Relaxed structures: LaPt2ZnSi

Films of LaPt2ZnSi with (100) faces were cut to different thicknesses. Each has the bulk's composition, and bare surfaces. Indices refer to the conventional cell of the ordered crystal (P4/nmm). The in-plane lattice was held at the bulk's, and all atoms relaxed.

LaPt2ZnSi (P4/nmm), relaxed in PBEsol:
{"group": "P4/nmm", "origin": 2, "cell": {"a": 4.187, "c": 10.482}, "sites": [["La", "2c", 0.25, 0.25, 0.7485], ["Pt", "2a", 0.25, 0.75, 0], ["Pt", "2c", 0.25, 0.25, 0.3511], ["Si", "2c", 0.25, 0.25, 0.1225], ["Zn", "2b", 0.25, 0.75, 0.5]]}

The (100) surface of LaPt2ZnSi (P4/nmm), 4.2 Å film, relaxed in r2SCAN:
10
Lattice="4.239 0 0 0 10.4726 0 0 0 15.0936" pbc="T T F"
Si 0 1.079 6.262
La 0 8.191 6.515
Pt 2.12 0.094 6.605
Zn 2.12 4.932 6.768
Pt 0 3.383 6.877
Pt 2.12 7.09 8.217
Zn 0 5.541 8.326
Pt 0 10.379 8.488
La 2.12 2.282 8.578
Si 2.12 9.393 8.832

The (100) surface of LaPt2ZnSi (P4/nmm), 4.2 Å film, relaxed in PBEsol:
10
Lattice="4.1866 0 0 0 10.4822 0 0 0 15.0936" pbc="T T F"
Si 0 1.106 6.251
La 0 8.294 6.438
Pt 2.093 0.086 6.603
Zn 2.093 4.85 6.871
Pt 0 3.341 7.026
Pt 2.093 7.142 8.068
Zn 0 5.633 8.223
Pt 0 10.396 8.491
La 2.093 2.188 8.656
Si 2.093 9.376 8.842

The (100) surface of LaPt2ZnSi (P4/nmm), 6.3 Å film, relaxed in r2SCAN:
15
Lattice="4.239 0 0 0 10.4726 0 0 0 17.1872" pbc="T T F"
Si 0 1.164 6.334
Pt 2.12 0.087 6.62
Pt 0 3.548 6.578
Zn 2.12 5.124 6.635
La 0 8.042 6.577
La 2.12 2.605 8.594
Zn 0 5.252 8.594
Pt 2.12 6.882 8.594
Si 2.12 9.265 8.594
Pt 0 10.463 8.594
Pt 2.12 0.087 10.567
Pt 0 3.548 10.609
Zn 2.12 5.124 10.552
La 0 8.042 10.61
Si 0 1.164 10.853

The (100) surface of LaPt2ZnSi (P4/nmm), 6.3 Å film, relaxed in PBEsol:
15
Lattice="4.1866 0 0 0 10.4822 0 0 0 17.1872" pbc="T T F"
Si 0 1.176 6.329
Pt 2.093 0.082 6.622
Pt 0 3.545 6.605
La 0 8.064 6.612
Zn 2.093 5.113 6.677
Pt 0 0.006 8.594
La 2.093 2.584 8.594
Zn 0 5.258 8.594
Pt 2.093 6.899 8.594
Si 2.093 9.273 8.594
Zn 2.093 5.113 10.51
Pt 2.093 0.082 10.565
Pt 0 3.545 10.582
La 0 8.064 10.575
Si 0 1.176 10.858

The (100) surface of LaPt2ZnSi (P4/nmm), 8.4 Å film, relaxed in r2SCAN:
20
Lattice="4.239 0 0 0 10.4726 0 0 0 19.2807" pbc="T T F"
Si 0 1.14 6.379
Zn 2.12 5.066 6.527
Pt 0 3.521 6.565
La 0 8.065 6.556
Pt 2.12 0.08 6.689
Pt 2.12 6.796 8.428
La 2.12 2.649 8.555
Zn 0 5.234 8.63
Si 2.12 9.164 8.632
Pt 0 10.44 8.622
Si 0 1.309 10.649
Pt 2.12 0.033 10.659
Zn 2.12 5.239 10.651
La 0 7.824 10.726
Pt 0 3.677 10.853
Pt 0 10.392 12.592
La 2.12 2.407 12.724
Pt 2.12 6.952 12.716
Zn 0 5.406 12.754
Si 2.12 9.333 12.902

The (100) surface of LaPt2ZnSi (P4/nmm), 8.4 Å film, relaxed in PBEsol:
20
Lattice="4.1866 0 0 0 10.4822 0 0 0 19.2807" pbc="T T F"
Si 0 1.129 6.38
Pt 0 3.496 6.592
Zn 2.093 5.038 6.585
La 0 8.076 6.604
Pt 2.093 0.052 6.707
Pt 2.093 6.797 8.444
La 2.093 2.629 8.559
Zn 0 5.224 8.63
Pt 0 10.445 8.627
Si 2.093 9.155 8.659
Si 0 1.327 10.622
Pt 2.093 0.037 10.654
Zn 2.093 5.258 10.651
La 0 7.854 10.721
Pt 0 3.685 10.836
Pt 0 10.43 12.573
La 2.093 2.407 12.676
Zn 0 5.444 12.695
Pt 2.093 6.986 12.689
Si 2.093 9.354 12.901
